Relaxed point defects in BaAl2GeS6 (P1)

Each is one defect in a periodic cell, named by the atoms that it adds and removes. Nearby atoms may have rearranged, and its site needn't be the most stable one. Unless it was free, the lattice is the bulk crystal's, which may come from another functional.

One S vacancy (Al12Ba6Ge6S35), relaxed in r2SCAN:
59
Lattice="8.6042 -4.904 -6.0926 -6.5875 -7.4793 6.0944 -19.7171 6.2031 -0.0147" pbc="T T T"
Al -1.841 -1.319 -5.045
Al -8.1 -1.255 -4.948
S -3.968 -1.699 -4.527
S -13.013 -0.035 -3.67
Ge -0.798 -4.306 -3.405
S -7.178 0.128 -3.408
Ge -14.157 1.849 -3.406
S -2.891 -4.721 -2.823
S 3.47 -4.738 -2.768
Al -10.17 -2.708 -2.528
Al -3.894 -2.706 -2.537
Al 2.445 -2.748 -2.491
S 0.325 -3.279 -1.772
S -12.925 2.739 -1.767
S -12.244 -3.274 -1.747
S -5.961 -3.269 -1.741
S -8.243 -7.663 -0.862
S -3.081 -1.457 -0.878
S -15.643 -1.419 -0.854
S -9.443 -1.402 -0.868
S -2.067 -7.653 -0.84
S -16.581 4.752 -0.814
Ba -5.212 -6.302 -0.078
Ba -6.214 0.052 -0.065
Ba 0.975 -6.152 -0.004
Ba -12.571 -0.09 0.042
Ba -11.667 -6.119 0.137
S -1.078 -10.814 0.737
S -2.141 -4.666 0.732
S -8.423 -4.602 0.708
S -9.39 1.611 0.718
S -14.642 -4.644 0.824
S -15.648 1.665 0.763
Al -15.65 -2.656 1.004
Al -9.442 -2.597 1.027
Al -3.127 -2.64 1.022
Al -2.138 -8.834 1.057
S -4.251 -9.25 1.608
S -17.734 -3.212 1.573
S -11.557 -3.002 1.588
S -5.255 -2.99 1.557
S -18.837 3.204 1.572
S -7.286 -7.46 2.506
S -20.731 -1.32 2.532
S -14.548 -1.289 2.49
S -8.242 -1.288 2.468
Ge -8.451 -5.561 2.7
Ge -21.906 0.567 2.71
Ge -15.675 0.626 2.712
Ge -15.065 -5.428 2.927
S -10.539 -6.006 3.289
S -4.297 -6.024 3.274
S -17.769 0.183 3.264
Al -5.247 -3.983 3.546
Al -17.446 -4.114 3.572
Al -11.533 -3.987 3.595
S -7.338 -4.513 4.314
S -13.584 -4.459 4.398
Ba -6.569 -7.507 5.811
